Relaxed structures from a DFT study of interstitial H near the interface of Al2O3 on GaN(0001)

They can include metastable forms and reference structures, such as a clean host or a free molecule. Learned potentials proposed many of the starting structures, and made any amorphous part.

A periodic cell (Al52Ga75H5N75O79, charge -1), relaxed in r2SCAN:
286
Lattice="11.4785 0 0 -0.4415 11.47 0 -0.3313 -0.3754 23.6772" pbc="T T T"
N 5.607 3.267 0.004
N 8.747 2.477 0.121
N 2.539 4.025 0.093
N 10.963 4.817 0.086
N 7.866 5.503 0.064
N 10.055 7.902 0.138
N 0.864 10.156 0.15
N 6.552 0.197 0.246
N 0.349 1.718 0.202
N 4.753 6.285 0.177
N 1.688 7.091 0.235
N 6.963 8.581 0.155
N 3.918 9.387 0.19
N 9.162 10.936 0.335
Ga 5.182 1.515 0.693
Ga 2.174 2.214 0.711
Ga 7.373 3.759 0.693
Ga 9.597 6.079 0.72
Ga 10.482 3.05 0.754
Ga 4.324 4.491 0.762
Ga 1.223 5.27 0.778
Ga 6.569 6.77 0.764
Ga 3.485 7.597 0.813
Ga 0.327 8.39 0.787
Ga 8.709 9.099 0.844
Ga 5.682 9.848 0.825
Ga 2.602 10.665 0.797
Ga 10.982 11.372 0.831
Ga 8.305 0.763 0.874
N 5.2 1.464 2.684
N 2.126 2.22 2.684
N 10.513 2.998 2.716
N 7.41 3.746 2.693
N 4.318 4.509 2.726
N 1.238 5.285 2.729
N 9.63 6.052 2.706
N 6.539 6.807 2.731
N 0.358 8.35 2.743
N 8.295 0.715 2.801
N 3.446 7.584 2.755
N 8.739 9.106 2.786
N 5.662 9.875 2.768
N 2.572 10.647 2.751
N 10.966 11.402 2.769
Ga 5.655 3.237 3.342
Ga 7.864 5.526 3.336
Ga 6.518 0.202 3.379
Ga 3.448 0.963 3.363
Ga 0.363 1.726 3.364
Ga 8.743 2.506 3.377
Ga 2.555 4 3.356
Ga 10.946 4.781 3.362
Ga 4.774 6.294 3.354
Ga 1.676 7.067 3.376
Ga 10.071 7.823 3.375
Ga 6.975 8.586 3.392
Ga 3.89 9.37 3.384
Ga 0.81 10.126 3.393
Ga 9.188 10.896 3.392
N 6.527 0.19 5.329
N 3.436 0.949 5.32
N 0.358 1.706 5.324
N 8.753 2.48 5.335
N 5.653 3.234 5.303
N 2.548 3.995 5.319
N 10.95 4.763 5.326
N 7.863 5.529 5.3
N 4.769 6.3 5.311
N 1.673 7.053 5.332
N 10.073 7.818 5.332
N 6.979 8.598 5.342
N 3.881 9.363 5.335
N 0.796 10.113 5.344
N 9.194 10.887 5.346
Ga 7.419 3.752 5.946
Ga 4.324 4.51 5.924
Ga 6.543 6.804 5.942
Ga -0.078 -0.077 5.986
Ga 8.3 0.688 5.963
Ga 5.199 1.457 5.958
Ga 2.113 2.212 5.977
Ga 10.521 2.977 5.976
Ga 1.231 5.272 5.978
Ga 9.621 6.035 5.958
Ga 3.441 7.573 5.95
Ga 0.354 8.329 5.981
Ga 8.756 9.098 5.971
Ga 5.648 9.875 5.964
Ga 2.555 10.636 5.975
N -0.066 -0.097 7.945
N 8.302 0.668 7.917
N 5.185 1.449 7.905
N 2.106 2.199 7.937
N 10.53 2.954 7.939
N 7.422 3.742 7.898
N 4.322 4.512 7.868
N 9.616 6.022 7.911
N 6.55 6.814 7.89
N 3.435 7.573 7.9
N 0.355 8.313 7.936
N 8.773 9.089 7.923
N 5.641 9.88 7.912
N 2.542 10.627 7.926
N 1.226 5.261 7.952
Ga 8.745 2.454 8.533
Ga 5.643 3.235 8.504
Ga 2.58 3.977 8.538
Ga 4.778 6.3 8.488
Ga 6.986 8.614 8.518
Ga 3.872 9.361 8.544
Ga 6.522 0.2 8.562
Ga 3.431 0.929 8.586
Ga 0.358 1.666 8.626
Ga 10.913 4.75 8.575
Ga 7.851 5.529 8.554
Ga 1.685 7.057 8.571
Ga 10.075 7.787 8.583
Ga 0.799 10.082 8.611
Ga 9.204 10.877 8.577
N 5.636 3.246 10.428
N 4.788 6.313 10.41
N 6.993 8.657 10.45
N 6.497 0.239 10.512
N 3.405 0.915 10.541
N 8.746 2.45 10.468
N 2.61 3.964 10.496
N 10.885 4.739 10.549
N 7.82 5.526 10.515
N 10.077 7.746 10.535
N 3.86 9.367 10.485
N 9.223 10.875 10.524
N 0.355 1.623 10.621
N 1.704 7.025 10.552
N 0.809 10.011 10.574
Ga 7.396 3.712 11.047
Ga 1.237 5.21 10.99
Ga 10.485 2.919 11.127
Ga 4.383 4.55 11.072
Ga 6.517 6.86 11.075
Ga 3.495 7.577 11.091
Ga 8.777 9.097 11.096
Ga 5.638 9.911 11.074
Ga 8.293 0.666 11.168
Ga 5.154 1.512 11.17
Ga 2.131 2.205 11.207
Ga 2.542 10.603 11.212
Ga 9.542 6.013 11.274
Ga 0.345 8.23 11.254
Ga -0.505 11.257 11.302
H 8.352 0.637 12.702
O 1.154 5.014 12.817
O 6.58 7.367 12.838
O 4.79 1.914 12.94
O 7.305 3.33 12.863
O 4.77 4.761 12.915
O 3.872 7.481 12.893
O 9.063 8.934 12.918
O 5.327 9.972 12.888
O 1.837 2.439 13.045
O 10.402 2.973 13.054
O 9.037 6.108 13.118
O -0.252 10.669 13.088
O 2.547 10.815 13.097
O 0.236 7.835 13.155
Al 5.594 3.283 13.745
Al 8.138 7.643 13.681
Al 8.729 2.841 13.844
Al 0.508 3.584 13.777
Al 5.292 8.355 13.824
Al 4.014 6.041 13.93
Al 0.854 6.358 13.919
Al 4.153 10.861 13.951
Al 10.551 9.163 14.083
Al 1.113 11.114 14.312
Al 2.822 2.382 14.543
O 8.633 1.293 14.745
O -0.269 5.176 14.761
O 2.418 6.191 14.782
Al 9.345 5.69 14.9
O 6.955 8.601 14.864
O 5.513 0.44 15.021
O 4.095 3.588 14.987
O 4.221 9.386 14.981
O 0.382 0.769 15.145
O 8.956 3.966 15.123
O 5.071 6.838 15.065
O 9.659 7.607 15.075
O 3.017 0.727 15.232
O 6.616 2.937 15.231
O 9.424 10.205 15.209
O 0.683 9.62 15.262
Al 10.112 0.456 15.371
O 1.335 3.124 15.363
Al 7.008 1.133 15.611
O 7.504 5.91 15.584
Al 7.965 9.592 15.979
Al 6.495 7.284 16.135
Al 7.461 4.196 16.245
Al 4.493 0.808 16.522
Al 2.388 6.475 16.54
Al 0.601 1.91 16.628
Al -0.156 4.969 16.567
O 7.262 11.066 16.562
Al 4.343 3.95 16.715
Al 4.024 9.125 16.673
O 9.727 5.723 16.791
O 10.304 1.351 16.861
O 0.723 6.388 16.936
O 2.517 8.208 16.872
Al 0.912 9.143 16.948
Al 9.641 7.521 17.023
O 7.964 8.184 17.072
O 6.14 1.377 17.228
O 3.816 2.355 17.282
O 5.926 4.519 17.341
O 3.243 5.202 17.414
O 5.295 8.032 17.357
O -0.058 3.476 17.485
O 10.704 8.891 17.481
O 3.95 10.72 17.469
O 8.498 3.785 17.722
Al 9.585 2.448 18.013
Al 7.184 0.331 18.109
O 1.469 1.337 18.103
O 1.536 9.876 18.514
Al 9.069 5.267 18.658
O 8.453 1.277 18.785
O 9.724 6.968 18.803
Al 3.371 2.325 18.994
Al 5.051 7.688 19.086
O 8.59 10.275 19.141
Al 1.487 -0.02 19.25
Al 5.909 4.638 19.166
Al 10.161 9.267 19.229
O 2.157 3.644 19.336
O 5.9 10.772 19.277
Al 0.339 3.399 19.383
Al 2.946 5.302 19.376
O 4.666 6.004 19.424
Al 4.089 10.644 19.369
O -0.656 10.972 19.432
O 10.588 2.148 19.493
O 10.715 4.842 19.459
O 1.703 6.606 19.465
O 3.708 8.803 19.462
O 3.422 0.621 19.61
Al 9.825 0.498 19.658
O 4.837 3.28 19.665
O 7.543 5.155 19.694
Al -0.205 6.592 19.733
Al 1.872 8.431 19.675
Al 7.163 9.684 19.876
O 6.475 8.119 19.959
O 0.067 8.383 19.989
H 9.136 8.348 20.391
O 1.612 -0.167 21.188
O 0.555 3.596 21.319
O 3.058 5.128 21.307
O 3.99 10.635 21.344
O 9.298 0.667 21.405
O 6.71 2.069 21.381
O 10.73 6.313 21.479
O 1.982 8.731 21.489
O 3.443 2.317 21.57
Al 5.251 2.965 21.579
O 8.951 3.848 21.585
O 5.802 4.769 21.56
O 7.354 9.747 21.645
Al 3.218 0.498 21.689
Al 7.597 5.125 21.654
O 7.948 6.872 21.784
O 4.81 7.652 21.753
Al 8.334 2.143 21.902
Al 2.242 3.648 21.884
Al 10.605 4.535 21.854
Al 9.601 7.668 21.877
Al 6.637 8.075 21.89
O 10.235 9.541 21.889
Al 0.531 9.769 21.913
Al 4.483 5.904 21.99
Al 3.645 9.017 22.003
Al 8.829 10.556 22.195
H 6.259 -0.194 22.902
H 0.004 1.317 22.857
H 1.348 6.739 22.891
N 3.125 0.543 23.675

A periodic cell (Al52Ga75H5N75O79, charge -1), relaxed in r2SCAN:
286
Lattice="11.4785 0 0 -0.4415 11.47 0 -0.3313 -0.3754 23.6772" pbc="T T T"
N 0.801 10.085 0.031
N 8.752 2.455 0.131
N 2.538 4.002 0.074
N 10.969 4.784 0.132
N 7.88 5.496 0.068
N 6.548 0.173 0.24
N 0.346 1.686 0.195
N 4.749 6.268 0.192
N 6.976 8.554 0.162
N 3.912 9.371 0.188
N 1.694 7.062 0.258
N 10.055 7.83 0.3
N 9.165 10.887 0.287
Ga 5.169 1.485 0.672
Ga 2.169 2.194 0.696
Ga 7.366 3.738 0.686
Ga 2.553 10.631 0.729
Ga 10.487 3.009 0.775
Ga 4.321 4.471 0.756
Ga 1.239 5.241 0.8
Ga 9.591 6.002 0.812
Ga 6.563 6.75 0.775
Ga 3.49 7.581 0.822
Ga 0.351 8.358 0.832
Ga 5.677 9.825 0.824
Ga 10.976 11.333 0.793
Ga 8.31 0.728 0.856
Ga 8.693 9.081 0.887
N 5.191 1.44 2.669
N 2.118 2.202 2.673
N 10.511 2.971 2.73
N 7.403 3.727 2.689
N 4.311 4.489 2.723
N 1.236 5.263 2.747
N 6.537 6.786 2.741
N 2.545 10.624 2.704
N 10.961 11.373 2.74
N 8.295 0.689 2.785
N 9.622 6.014 2.765
N 3.441 7.565 2.763
N 0.361 8.33 2.772
N 8.731 9.089 2.814
N 5.654 9.854 2.767
Ga 3.437 0.935 3.341
Ga 5.645 3.214 3.336
Ga 6.513 0.183 3.369
Ga 0.361 1.694 3.359
Ga 8.734 2.482 3.375
Ga 2.554 3.975 3.364
Ga 10.951 4.748 3.393
Ga 7.847 5.499 3.366
Ga 4.768 6.274 3.36
Ga 1.679 7.043 3.397
Ga 10.066 7.802 3.395
Ga 6.962 8.566 3.408
Ga 3.873 9.359 3.371
Ga 0.803 10.111 3.401
Ga 9.187 10.881 3.4
N 6.52 0.176 5.321
N 3.425 0.932 5.304
N 0.35 1.687 5.319
N 8.743 2.465 5.332
N 5.645 3.221 5.3
N 2.541 3.979 5.324
N 10.946 4.745 5.348
N 7.851 5.513 5.32
N 4.76 6.287 5.317
N 1.666 7.037 5.347
N 10.066 7.803 5.346
N 3.868 9.352 5.326
N 0.787 10.1 5.348
N 9.189 10.875 5.349
N 6.969 8.582 5.353
Ga 5.188 1.443 5.949
Ga 4.316 4.497 5.931
Ga 11.393 -0.09 5.997
Ga 8.292 0.675 5.964
Ga 2.105 2.197 5.977
Ga 10.512 2.958 5.983
Ga 7.409 3.734 5.957
Ga 1.227 5.256 5.996
Ga 9.613 6.02 5.973
Ga 6.531 6.79 5.958
Ga 3.434 7.563 5.958
Ga 0.347 8.316 5.994
Ga 8.747 9.085 5.981
Ga 5.636 9.863 5.963
Ga 2.547 10.624 5.978
N 8.294 0.659 7.914
N 5.173 1.445 7.894
N 2.092 2.195 7.937
N 10.518 2.945 7.943
N 7.413 3.734 7.906
N 4.309 4.508 7.874
N 9.606 6.016 7.923
N 6.537 6.807 7.902
N 3.426 7.567 7.909
N 0.346 8.305 7.947
N 8.762 9.081 7.931
N 5.63 9.87 7.909
N 2.532 10.621 7.926
N -0.077 -0.103 7.952
N 1.215 5.255 7.967
Ga 8.736 2.443 8.542
Ga 5.63 3.231 8.505
Ga 4.766 6.294 8.505
Ga 6.976 8.607 8.53
Ga 6.511 0.192 8.55
Ga 3.419 0.926 8.581
Ga 0.345 1.661 8.636
Ga 2.569 3.973 8.551
Ga 10.901 4.742 8.587
Ga 7.841 5.525 8.567
Ga 1.678 7.051 8.589
Ga 10.065 7.782 8.6
Ga 3.863 9.356 8.551
Ga 0.788 10.076 8.618
Ga 9.192 10.868 8.588
N 5.621 3.254 10.428
N 4.775 6.313 10.429
N 6.485 0.236 10.488
N 3.391 0.923 10.529
N 8.733 2.442 10.475
N 2.594 3.97 10.511
N 7.81 5.533 10.525
N 6.982 8.654 10.461
N 3.849 9.37 10.491
N 9.209 10.87 10.532
N 0.335 1.627 10.63
N 10.868 4.737 10.556
N 1.698 7.026 10.572
N 10.067 7.749 10.551
N 0.795 10.014 10.577
Ga 7.388 3.716 11.04
Ga 1.216 5.212 11.012
Ga 5.15 1.508 11.144
Ga 4.368 4.551 11.09
Ga 6.504 6.862 11.099
Ga 3.49 7.584 11.117
Ga 8.763 9.095 11.124
Ga 5.631 9.916 11.077
Ga 8.272 0.659 11.176
Ga 2.114 2.206 11.207
Ga 10.463 2.922 11.151
Ga 2.529 10.613 11.206
Ga 9.53 6.018 11.294
Ga 0.337 8.234 11.269
Ga -0.521 11.259 11.306
H 8.286 0.589 12.705
O 1.072 5.031 12.837
O 4.819 1.877 12.921
O 7.3 3.374 12.851
O 4.744 4.756 12.947
O 6.552 7.364 12.864
O 3.895 7.513 12.915
O 9.037 8.927 12.947
O 5.347 10.014 12.887
O 1.81 2.461 13.038
O 10.362 3.007 13.078
O 9.033 6.124 13.139
O -0.27 10.683 13.093
O 2.529 10.866 13.077
O 0.227 7.853 13.168
Al 5.585 3.269 13.737
Al 8.093 7.639 13.725
Al 0.468 3.601 13.796
Al 8.68 2.906 13.899
Al 0.836 6.379 13.95
Al 5.301 8.404 13.873
Al 4.152 10.941 13.906
Al 4.053 6.085 13.951
Al 10.536 9.183 14.091
Al 1.101 11.136 14.314
Al 2.775 2.389 14.539
O 8.623 1.311 14.715
O -0.292 5.231 14.836
O 2.43 6.181 14.754
Al 9.343 5.732 14.917
O 6.942 8.609 14.89
O 4.176 9.462 14.924
O 5.494 0.487 15.027
O 4.108 3.498 15.005
O 9.685 7.627 15.104
O 2.996 0.749 15.221
O 0.372 0.791 15.155
O 6.689 2.965 15.17
O 8.99 4.01 15.194
O 5.053 6.855 15.16
O 0.692 9.633 15.249
O 9.415 10.249 15.219
Al 10.104 0.507 15.362
O 1.319 3.147 15.355
Al 7 1.173 15.586
O 7.552 5.967 15.574
Al 7.921 9.659 15.948
Al 7.449 4.238 16.255
Al 6.506 7.281 16.328
Al 4.452 0.882 16.512
Al 2.441 6.516 16.497
Al 0.578 1.97 16.634
Al -0.155 5.084 16.647
Al 4.012 9.266 16.618
O 7.24 11.13 16.557
Al 4.285 3.924 16.723
O 10.263 1.49 16.813
O 2.583 8.242 16.832
O 0.758 6.519 16.878
Al 0.974 9.111 16.91
O 9.735 5.851 16.98
Al 9.641 7.639 17.005
O 8.032 8.337 17.1
O 6.117 1.466 17.197
O 5.893 4.368 17.293
O 5.347 8.39 17.291
O 3.755 2.363 17.355
O 3.223 5.221 17.408
O 0.01 3.575 17.517
O 10.781 8.911 17.472
O 3.896 10.821 17.462
O 8.485 3.855 17.768
H 6.479 6.53 17.912
Al 9.513 2.474 18.039
Al 7.11 0.395 18.078
O 1.399 1.328 18.078
O 1.572 9.852 18.503
Al 9.044 5.391 18.711
O 8.466 1.195 18.774
Al 5.217 7.628 18.888
O 9.698 7.24 19.046
Al 3.434 2.368 19.1
Al 5.93 4.727 19.071
Al 1.509 -0.019 19.2
Al 10.24 9.279 19.157
Al 4.062 10.617 19.34
O 5.873 10.834 19.255
Al 0.317 3.458 19.374
O 2.165 3.664 19.381
Al 2.933 5.337 19.385
O 4.632 6.021 19.431
O 3.789 8.764 19.417
O 8.656 10.138 19.393
O -0.648 10.997 19.357
O 10.541 2.205 19.497
O 10.704 4.962 19.465
O 1.663 6.633 19.459
O 3.384 0.617 19.617
Al 9.847 0.499 19.683
O 4.899 3.328 19.69
Al 1.985 8.43 19.653
O 7.551 5.159 19.763
Al -0.191 6.668 19.836
Al 7.071 9.731 19.891
O 6.481 8.135 19.975
O 0.128 8.502 20.102
O 1.583 -0.278 21.148
O 0.54 3.609 21.314
O 3.04 5.154 21.322
O 3.976 10.615 21.319
O 9.333 0.636 21.428
O 6.745 2.076 21.384
O 3.436 2.306 21.513
O 2.054 8.638 21.478
Al 5.286 2.985 21.565
O 8.974 3.849 21.616
O 5.811 4.789 21.629
O 10.794 6.314 21.58
Al 3.176 0.458 21.652
Al 7.602 5.124 21.663
O 8.021 6.918 21.743
O 10.016 9.253 21.743
Al 0.485 9.582 21.745
O 7.221 9.785 21.666
O 4.843 7.641 21.799
Al 8.363 2.132 21.918
Al 2.243 3.649 21.854
Al 10.617 4.513 21.917
Al 6.629 8.074 21.881
Al 4.48 5.908 21.996
Al 3.682 8.995 21.996
Al 9.629 7.519 22.148
Al 8.764 10.477 22.14
H 6.257 -0.233 22.896
H -0.009 1.29 22.851
H 1.363 6.715 22.915
N 3.103 0.52 23.641
N 5.27 2.867 23.671

A periodic cell (Al52Ga75H5N75O79, charge +1), relaxed in HSE06:
286
Lattice="11.4785 0 0 -0.4415 11.47 0 -0.3313 -0.3754 23.6772" pbc="T T T"
N 7.877 5.506 0.04
N 8.742 2.454 0.127
N 2.524 4.01 0.072
N 6.972 8.553 0.143
N 3.891 9.361 0.148
N 0.815 10.123 0.134
N 6.541 0.171 0.23
N 0.339 1.696 0.217
N 10.961 4.776 0.176
N 4.754 6.279 0.181
N 1.683 7.069 0.271
N 10.063 7.844 0.284
N 9.177 10.891 0.27
Ga 5.172 1.494 0.689
Ga 2.163 2.205 0.722
Ga 7.36 3.746 0.688
Ga 10.471 3.001 0.81
Ga 4.313 4.475 0.754
Ga 1.238 5.245 0.828
Ga 9.582 6.015 0.819
Ga 6.563 6.752 0.781
Ga 3.482 7.581 0.829
Ga 5.66 9.824 0.808
Ga 2.581 10.644 0.789
Ga 8.302 0.721 0.852
Ga 0.35 8.364 0.868
Ga 8.694 9.09 0.883
Ga 10.962 11.362 0.853
N 5.188 1.449 2.67
N 2.112 2.208 2.686
N 10.498 2.974 2.746
N 7.397 3.736 2.679
N 4.305 4.495 2.713
N 6.532 6.791 2.732
N 5.644 9.855 2.745
N 2.552 10.629 2.733
N 8.288 0.691 2.775
N 1.23 5.268 2.759
N 9.612 6.025 2.76
N 3.436 7.571 2.76
N 0.352 8.336 2.788
N 8.723 9.097 2.802
N 10.95 11.384 2.774
Ga 5.64 3.223 3.339
Ga 6.506 0.184 3.367
Ga 3.436 0.947 3.36
Ga 0.354 1.707 3.385
Ga 8.719 2.484 3.383
Ga 2.551 3.981 3.376
Ga 10.94 4.757 3.399
Ga 7.84 5.504 3.371
Ga 4.762 6.277 3.361
Ga 1.674 7.049 3.409
Ga 10.054 7.811 3.406
Ga 6.954 8.574 3.404
Ga 3.876 9.358 3.389
Ga 0.799 10.118 3.419
Ga 9.172 10.887 3.416
N 6.511 0.182 5.314
N 3.419 0.939 5.311
N 0.341 1.696 5.333
N 8.729 2.47 5.334
N 5.637 3.226 5.295
N 2.535 3.985 5.328
N 10.934 4.752 5.346
N 7.841 5.518 5.317
N 4.753 6.291 5.311
N 1.658 7.044 5.348
N 10.053 7.811 5.348
N 6.958 8.591 5.344
N 3.864 9.357 5.331
N 0.779 10.107 5.354
N 9.173 10.882 5.355
Ga 4.311 4.501 5.93
Ga 11.381 -0.085 5.997
Ga 8.277 0.682 5.971
Ga 5.183 1.449 5.952
Ga 2.099 2.202 5.983
Ga 10.498 2.966 5.983
Ga 7.397 3.739 5.96
Ga 1.217 5.262 5.991
Ga 9.602 6.026 5.971
Ga 6.523 6.799 5.952
Ga 3.426 7.567 5.956
Ga 0.337 8.322 5.993
Ga 8.734 9.093 5.982
Ga 5.63 9.873 5.966
Ga 2.539 10.63 5.978
N -0.091 -0.099 7.947
N 8.276 0.671 7.922
N 5.165 1.451 7.896
N 2.085 2.197 7.94
N 10.503 2.954 7.94
N 7.397 3.74 7.909
N 4.305 4.51 7.871
N 9.593 6.02 7.918
N 6.527 6.818 7.895
N 3.413 7.573 7.901
N 0.333 8.311 7.941
N 8.747 9.092 7.928
N 5.619 9.887 7.911
N 2.519 10.626 7.922
N 1.203 5.26 7.957
Ga 8.724 2.454 8.541
Ga 5.619 3.23 8.51
Ga 2.559 3.981 8.53
Ga 4.755 6.301 8.484
Ga 6.96 8.62 8.52
Ga 3.851 9.363 8.536
Ga 6.496 0.207 8.567
Ga 3.414 0.924 8.575
Ga 0.329 1.666 8.616
Ga 10.891 4.749 8.576
Ga 7.827 5.531 8.555
Ga 1.663 7.055 8.571
Ga 10.049 7.789 8.579
Ga 0.775 10.082 8.608
Ga 9.178 10.881 8.578
N 5.607 3.247 10.444
N 4.76 6.321 10.406
N 6.462 0.263 10.521
N 3.385 0.912 10.529
N 8.726 2.46 10.479
N 2.584 3.977 10.487
N 7.791 5.535 10.517
N 10.046 7.756 10.528
N 6.961 8.675 10.452
N 3.834 9.374 10.472
N 9.195 10.889 10.525
N 0.318 1.629 10.606
N 10.86 4.747 10.552
N 1.68 7.025 10.555
N 0.78 10.014 10.571
Ga 7.374 3.72 11.039
Ga 1.208 5.213 10.993
Ga 2.1 2.203 11.136
Ga 10.463 2.931 11.132
Ga 4.356 4.561 11.058
Ga 6.487 6.874 11.061
Ga 3.471 7.59 11.073
Ga 8.75 9.112 11.078
Ga 5.602 9.934 11.068
Ga 8.264 0.678 11.175
Ga 5.107 1.525 11.181
Ga 0.316 8.231 11.236
Ga 2.516 10.6 11.201
Ga 9.515 6.026 11.256
Ga -0.53 11.264 11.288
H 8.315 0.64 12.716
O 1.109 5.004 12.832
O 6.535 7.383 12.829
O 7.299 3.349 12.862
O 4.771 4.794 12.903
O 3.856 7.527 12.88
O 9.039 8.961 12.908
O 5.264 10.038 12.876
O 4.676 1.984 12.981
O 1.852 2.407 12.967
O 10.419 3.007 13.082
O 9.01 6.146 13.117
O 0.192 7.824 13.134
O -0.276 10.684 13.091
O 2.511 10.799 13.084
Al 8.096 7.676 13.64
Al 5.603 3.334 13.738
Al 0.586 3.52 13.737
Al 5.251 8.431 13.786
Al 8.738 2.931 13.867
Al 4.038 6.087 13.891
Al 0.857 6.374 13.905
Al 10.529 9.186 14.049
Al 4.1 10.945 13.979
Al 1.104 11.039 14.304
Al 2.979 2.326 14.36
O 2.44 6.196 14.744
O 8.689 1.375 14.755
O 6.909 8.663 14.798
O -0.263 5.322 14.864
Al 9.377 5.773 14.876
O 5.585 0.489 14.996
O 4.148 3.59 14.979
O 4.23 9.456 14.988
O 8.944 4.089 15.135
O 5.043 6.882 15.074
O 9.545 7.651 15.081
O 0.481 0.726 15.203
O 3.147 0.685 15.155
O 6.662 3.004 15.21
O 0.646 9.508 15.224
O 9.423 10.285 15.182
Al 10.192 0.531 15.344
O 1.452 3.084 15.263
Al 7.051 1.218 15.575
O 7.524 6.014 15.737
Al 7.907 9.714 15.841
Al 6.448 7.387 16.11
Al 7.448 4.266 16.247
Al 4.54 0.855 16.484
Al 2.524 6.527 16.475
O 7.262 11.153 16.529
Al 0.708 2.034 16.582
Al 4.343 3.947 16.7
Al -0.096 5.221 16.653
Al 4.067 9.209 16.675
O 10.393 1.554 16.773
Al 0.874 8.785 16.834
O 0.805 6.718 16.854
O 2.639 8.233 16.871
O 9.781 5.882 16.977
Al 9.394 7.625 16.965
O 7.833 8.408 17.032
O 6.167 1.476 17.202
O 3.825 2.358 17.268
O 0.173 3.68 17.448
O 5.92 4.5 17.356
O 3.233 5.209 17.404
O 5.29 8.08 17.372
O 10.623 8.817 17.411
O 4.001 10.787 17.494
O 8.517 3.813 17.709
Al 9.524 2.432 17.973
Al 7.138 0.373 18.053
O 1.538 1.437 18.113
O 1.432 9.785 18.456
O 8.522 1.152 18.723
Al 9.026 5.287 18.654
Al 3.276 2.307 18.939
O 9.077 7.121 18.927
Al 10.375 9.434 19.037
Al 5.064 7.701 19.084
Al 1.582 -0.015 19.154
Al 5.9 4.605 19.171
Al 0.338 3.509 19.306
O 10.739 5.059 19.34
H 8.231 7.397 19.315
O 5.934 10.812 19.266
O -0.593 11.111 19.297
O 10.548 2.277 19.434
O 2.158 3.676 19.376
Al 3.03 5.27 19.386
O 4.705 6.014 19.406
O 8.753 10.11 19.405
Al 4.111 10.669 19.386
O 1.792 6.598 19.513
O 3.724 8.833 19.477
O 3.376 0.589 19.588
Al 1.889 8.441 19.609
Al 9.89 0.565 19.694
O 4.78 3.292 19.67
O 7.537 5.086 19.729
O -0.025 8.258 19.843
O 6.548 8.112 19.906
Al 7.154 9.724 19.874
Al 0.035 6.514 19.964
O 1.57 -0.223 21.175
O 6.739 2.111 21.344
O 0.536 3.677 21.275
O 3.09 5.122 21.314
O 3.96 10.634 21.33
O 9.35 0.652 21.412
O 1.923 8.701 21.426
O 3.417 2.284 21.562
Al 5.242 2.959 21.576
O 8.989 3.844 21.604
O 5.814 4.779 21.567
O 10.814 6.261 21.596
O 7.309 9.743 21.636
Al 3.167 0.479 21.712
Al 7.613 5.112 21.662
O 8.067 6.928 21.693
O 4.837 7.654 21.709
O 10.16 9.284 21.744
Al 8.342 2.138 21.929
Al 2.243 3.645 21.854
Al 6.658 8.071 21.904
Al 0.512 9.736 21.939
Al 10.615 4.471 22.004
Al 4.5 5.901 22.007
Al 3.616 8.996 21.959
Al 9.686 7.529 22.14
Al 8.831 10.48 22.129
H 6.24 -0.223 22.888
H -0.023 1.294 22.876
H 1.34 6.714 22.932
N 3.101 0.522 23.674
N 5.267 2.873 23.659
